Relaxed structures: In0.25Ga0.75Sb/In0.25Al0.4375Ga0.3125Sb on GaSb(001)

Each layer is strained to the substrate's lattice, and an alloy is one quasirandom cell.

A superlattice of the two layers (Al10Ga26In12Sb48), relaxed in r2SCAN:
96
Lattice="8.6394 0 0 0 8.6394 0 0 0 38.0187" pbc="T T T"
In 8.593 0.033 0.745
Ga 8.587 4.287 0.746
Ga 4.38 0.035 0.76
Ga 4.364 4.298 0.769
Sb 2.148 4.317 2.194
Sb 2.252 0.005 2.273
Sb 6.48 4.282 2.384
Sb 6.401 0.034 2.464
Ga 6.459 6.46 3.921
In 2.164 2.184 3.966
Ga 6.457 2.179 4.014
In 2.163 6.458 3.958
Sb 4.387 2.171 5.636
Sb 8.556 2.159 5.613
Sb 4.42 6.466 5.579
Sb 8.524 6.479 5.561
Ga 4.363 4.34 7.123
Ga 8.585 4.338 7.12
Ga 4.365 8.617 7.125
Ga 8.586 8.619 7.122
Sb 2.166 4.398 8.577
Sb 2.156 8.548 8.595
Sb 6.476 0 8.722
Sb 6.462 4.321 8.702
In 2.174 2.165 10.239
Ga 6.457 2.175 10.236
Ga 2.18 6.46 10.217
Ga 6.464 6.467 10.229
Sb 8.63 6.405 11.72
Sb 8.53 2.244 11.822
Sb 4.336 6.48 11.796
Sb 4.422 2.15 11.895
Ga 4.371 4.343 13.371
Ga 8.576 4.356 13.377
Ga 4.387 8.607 13.394
In 8.584 8.611 13.409
Sb 2.158 4.325 14.799
Sb 2.262 8.637 14.915
Sb 6.465 4.358 15.009
Sb 6.389 8.605 15.122
In 2.182 2.2 16.583
Ga 6.446 2.193 16.559
In 2.181 6.442 16.592
Ga 6.446 6.447 16.655
Sb 4.419 2.189 18.238
Sb 8.532 2.182 18.166
Sb 8.564 6.455 18.225
Sb 4.384 6.45 18.295
Al 8.602 0.021 19.704
Ga 4.367 0.02 19.763
Ga 4.364 4.297 19.82
Ga 8.595 4.296 19.757
Sb 2.147 0.085 21.216
Sb 6.505 0.002 21.323
Sb 2.144 4.23 21.265
Sb 6.497 4.316 21.374
Ga 2.133 2.138 22.879
Al 6.498 2.14 22.889
In 2.133 6.495 22.895
Al 6.503 6.498 22.886
Sb 4.318 2.077 24.389
Sb 8.631 2.153 24.476
Sb 4.417 6.566 24.481
Sb 8.536 6.479 24.57
Al 4.372 0.028 26.073
Al 8.596 0.02 26.077
In 4.372 4.295 26.075
Al 8.586 4.293 26.077
Sb 2.164 0.001 27.526
Sb 2.074 4.32 27.614
Sb 6.487 0.019 27.717
Sb 6.563 4.301 27.804
In 2.148 2.134 29.304
Ga 6.503 2.137 29.312
In 2.146 6.508 29.306
Al 6.501 6.501 29.315
Sb 4.42 2.145 30.911
Sb 4.401 6.497 30.94
Sb 8.549 2.141 30.957
Sb 8.564 6.495 30.986
Ga 4.363 4.306 32.423
Ga 4.369 0.017 32.484
Al 8.609 0.013 32.532
Ga 8.604 4.303 32.477
Sb 2.191 4.245 33.927
Sb 2.19 0.089 33.996
Sb 6.453 4.322 34.029
Sb 6.466 8.638 34.1
Ga 2.199 2.194 35.596
Al 6.456 2.187 35.597
In 2.194 6.462 35.621
Al 6.448 6.455 35.609
Sb 0.003 2.251 37.086
Sb 4.334 2.175 37.198
Sb 8.541 6.389 37.193
Sb 4.422 6.479 37.3
